Relaxed structures: SnB2TiO6

In SnB2TiO6, every Ti atom was replaced by V, Zr or Mo. Each began in the structure of SnB2TiO6, and the atoms and the lattice relaxed within its symmetry.

SnB2TiO6 (R-3), relaxed in PBEsol (Quantum ESPRESSO):
{"group": "R-3", "cell": {"a": 4.891, "c": 15.93}, "sites": [["B", "6c", 0, 0, 0.2637], ["O", "18f", 0.0256, 0.4222, 0.4051], ["Sn", "3b", 0, 0, 0.5], ["Ti", "3a", 0, 0, 0]]}

SnB2VO6 (R-3), spin-polarized, relaxed in r2SCAN (VASP):
{"group": "R-3", "cell": {"a": 4.878, "c": 15.795}, "sites": [["B", "6c", 0, 0, 0.2652], ["O", "18f", 0.025, 0.4226, 0.4043], ["Sn", "3b", 0, 0, 0.5], ["V", "3a", 0, 0, 0]]}

SnB2VO6 (R-3), spin-polarized, relaxed in PBEsol (Quantum ESPRESSO):
{"group": "R-3", "cell": {"a": 4.854, "c": 15.717}, "sites": [["B", "6c", 0, 0, 0.2649], ["O", "18f", 0.0234, 0.6032, 0.4044], ["Sn", "3b", 0, 0, 0.5], ["V", "3a", 0, 0, 0]]}

SnB2ZrO6 (R-3), relaxed in PBEsol (Quantum ESPRESSO):
{"group": "R-3", "cell": {"a": 5.033, "c": 16.409}, "sites": [["B", "6c", 0, 0, 0.2589], ["O", "18f", 0.037, 0.4227, 0.4085], ["Sn", "3b", 0, 0, 0.5], ["Zr", "3a", 0, 0, 0]]}

SnB2MoO6 (R-3), spin-polarized, relaxed in PBEsol (Quantum ESPRESSO):
{"group": "R-3", "cell": {"a": 4.941, "c": 16.134}, "sites": [["B", "6c", 0, 0, 0.262], ["Mo", "3a", 0, 0, 0], ["O", "18f", 0.032, 0.6146, 0.4064], ["Sn", "3b", 0, 0, 0.5]]}

SnB2ZrO6 (R-3), held on the lattice of SnB2TiO6, relaxed in r2SCAN (VASP):
{"group": "R-3", "cell": {"a": 4.905, "c": 16.056}, "sites": [["B", "6c", 0, 0, 0.2566], ["O", "18f", 0.0355, 0.6205, 0.4105], ["Sn", "3b", 0, 0, 0.5], ["Zr", "3a", 0, 0, 0]]}

SnB2ZrO6 (R-3), held on the lattice of SnB2TiO6, relaxed in PBEsol (Quantum ESPRESSO):
{"group": "R-3", "cell": {"a": 4.891, "c": 15.93}, "sites": [["B", "6c", 0, 0, 0.2564], ["O", "18f", 0.0343, 0.6202, 0.4109], ["Sn", "3b", 0, 0, 0.5], ["Zr", "3a", 0, 0, 0]]}
